Relaxed surfaces of Lu2ZrO5 (C2/m)

Miller indices refer to the conventional cell with roughly a = 19.0 Å, b = 3.7 Å, c = 6.3 Å, beta = 109.5°. A slab's termination, or an adsorbate's site, needn't be the most stable one. Unless it was free, the lattice is the bulk crystal's, which may come from another functional.

A (100) slab (8 Lu, 20 O and 4 Zr atoms), relaxed in r2SCAN:
32
Lattice="3.6273 0 0 0 6.471 0 0 0 31.6401" pbc="T T F"
O 0 4.812 7.652
O 1.814 0.849 7.855
Lu 0 2.232 8.304
Zr 1.814 5.367 8.381
O 1.814 3.306 8.923
O 0 1.87 10.343
O 1.814 5.553 10.419
Lu 1.814 3.065 11.107
Lu 0 0.043 11.553
O 1.814 1.228 12.27
O 0 3.937 12.344
O 0 6.232 13.722
Lu 1.814 0.837 14.332
Zr 0 4.208 14.377
O 0 2.213 14.785
O 1.814 4.904 15.033
O 1.814 1.242 16.607
O 0 3.934 16.855
Zr 0 1.939 17.263
Lu 1.814 5.309 17.308
O 0 6.386 17.918
O 0 2.209 19.296
O 1.814 4.919 19.37
Lu 0 6.104 20.087
Lu 1.814 3.082 20.533
O 1.814 0.593 21.221
O 0 4.277 21.297
O 1.814 2.841 22.717
Zr 1.814 0.78 23.259
Lu 0 3.914 23.336
O 1.814 5.297 23.785
O 0 1.335 23.988

A (20-1) slab (8 Lu, 20 O and 4 Zr atoms), relaxed in r2SCAN:
32
Lattice="3.6273 0 0 1.8136 9.493 0 0 0 26.2792" pbc="T T F"
O 1.814 3.151 7.529
O 1.814 9.2 7.996
Lu 3.627 2.198 8.292
O 3.627 6.548 8.26
Zr 3.627 8.506 8.645
Lu 1.814 5.021 8.671
O 1.814 1.237 9.546
O 3.627 3.919 9.504
O 3.627 8.267 10.607
O 1.814 5.508 10.774
Zr 1.814 1.009 11.572
Lu 3.627 4.449 11.624
Lu 1.814 7.35 11.774
O 3.627 0.169 12.04
O 1.814 3.006 12.07
O 3.627 6.461 12.565
O 1.814 0.937 13.714
O 3.627 4.392 14.21
O 1.814 7.229 14.239
Lu 3.627 0.048 14.505
Lu 1.814 2.949 14.655
Zr 3.627 6.389 14.707
O 3.627 1.89 15.506
O 3.627 8.624 15.672
O 3.627 6.161 16.733
O 1.814 3.479 16.775
Lu 3.627 2.377 17.609
Zr 3.627 8.385 17.634
O 1.814 0.85 18.019
Lu 1.814 5.2 17.987
O 1.814 7.691 18.283
O 3.627 4.247 18.75

A (40-1) slab (12 Lu, 30 O and 6 Zr atoms), relaxed in r2SCAN:
48
Lattice="3.6273 0 0 1.8136 13.106 0 0 0 30.0332" pbc="T T F"
O 1.814 8.754 7.695
Lu 3.627 7.538 8.009
O 1.814 6.155 8.565
Lu 1.814 9.867 9.539
O 3.627 8.486 9.808
O 3.627 11.346 9.803
O 3.627 4.152 10.098
Zr 1.814 5.063 10.238
O 3.627 0.679 10.788
Zr 3.627 12.882 11.069
O 1.814 9.289 11.621
O 1.814 6.501 11.687
Lu 3.627 7.94 11.92
O 1.814 3.851 12.009
Lu 3.627 2.687 12.129
O 3.627 11.752 12.683
O 1.814 1.315 12.823
Lu 1.814 10.438 13.341
O 3.627 9.282 13.658
Lu 1.814 5.097 13.835
O 3.627 3.742 14.04
O 3.627 6.63 14.134
Zr 1.814 0.233 14.562
O 1.814 12.394 14.569
Zr 3.627 8.16 15.471
O 1.814 9.106 15.464
O 1.814 1.763 15.899
O 1.814 4.652 15.993
Lu 3.627 3.297 16.198
O 3.627 12.218 16.375
Lu 1.814 11.061 16.693
O 3.627 7.079 17.21
O 3.627 9.747 17.35
Lu 1.814 5.707 17.904
O 3.627 4.543 18.024
Lu 1.814 0.453 18.113
O 3.627 1.893 18.347
O 1.814 12.21 18.412
Zr 3.627 8.617 18.965
O 1.814 7.715 19.245
Zr 3.627 3.331 19.795
O 1.814 4.241 19.935
O 3.627 10.153 20.23
O 3.627 13.014 20.225
Lu 1.814 11.633 20.494
O 3.627 2.238 21.468
Lu 1.814 0.855 22.025
O 1.814 12.745 22.338
